Relaxed point defects in Ta5C4N (R3m)

Each is one defect in a periodic cell, named by the atoms that it adds and removes. Nearby atoms may have rearranged, and its site needn't be the most stable one. Unless it was free, the lattice is the bulk crystal's, which may come from another functional.

One interstitial H atom (C28HN7Ta35), relaxed in r2SCAN with the lattice free:
71
Lattice="-7.7922 -2.6993 0 14.026 -2.6993 0 23.3766 -4.4988 13.2061" pbc="T T T"
H 1.558 -0.908 0.213
N 4.681 -4.512 1.427
N 10.902 -4.51 1.427
N 6.233 -1.808 1.431
N 9.351 -1.801 1.427
N 7.79 -4.451 1.463
N -0.048 -1.838 1.463
N 3.166 -1.834 1.463
Ta 9.354 -5.409 2.868
Ta 12.466 -5.414 2.865
Ta 1.555 -2.71 2.868
Ta 4.682 -2.705 2.865
Ta 7.786 -2.703 2.865
Ta 10.909 -2.708 2.865
Ta 14.025 -2.703 2.868
C 14.027 -6.301 4.078
C 3.117 -3.608 4.068
C 6.238 -3.612 4.078
C 9.351 -3.607 4.068
C 12.467 -3.608 4.068
C 15.584 -3.607 4.075
C 18.695 -3.61 4.078
Ta 4.673 -4.505 5.333
Ta 7.795 -4.506 5.331
Ta 10.912 -4.507 5.333
Ta 14.024 -4.505 5.331
Ta 17.142 -4.51 5.331
Ta 20.259 -4.507 5.328
Ta 23.375 -4.51 5.333
C 9.348 -5.408 6.671
C 12.467 -5.41 6.672
C 15.584 -5.405 6.671
C 18.704 -5.405 6.672
C 21.815 -5.405 6.672
C 10.909 -2.708 6.672
C 14.028 -2.709 6.671
Ta 14.036 -6.301 7.996
Ta 17.146 -6.307 7.987
Ta 20.259 -6.318 7.996
Ta 23.375 -6.304 7.987
Ta 12.465 -3.61 7.987
Ta 15.584 -3.607 8.003
Ta 18.691 -3.602 7.996
C 18.707 -7.202 9.286
C 21.821 -7.2 9.287
C 24.936 -7.214 9.286
C 14.018 -4.508 9.287
C 17.147 -4.513 9.287
C 20.259 -4.507 9.283
C 23.369 -4.504 9.286
Ta 24.935 -5.407 10.521
Ta 23.369 -8.107 10.552
Ta 26.503 -8.106 10.562
Ta 15.587 -5.4 10.552
Ta 18.696 -5.399 10.562
Ta 21.813 -5.416 10.562
Ta 28.056 -5.413 10.552
C 28.048 -9.001 11.877
C 17.142 -6.309 11.882
C 20.265 -6.306 11.877
C 23.378 -6.306 11.882
C 26.492 -6.306 11.882
C 29.61 -6.307 11.887
C 32.725 -6.312 11.877
Ta 29.578 -9.889 13.191
Ta 18.732 -7.187 13.191
Ta 21.814 -7.207 13.185
Ta 24.936 -7.243 13.191
Ta 28.054 -7.21 13.185
Ta 31.17 -7.203 13.185
Ta 34.285 -7.207 13.184
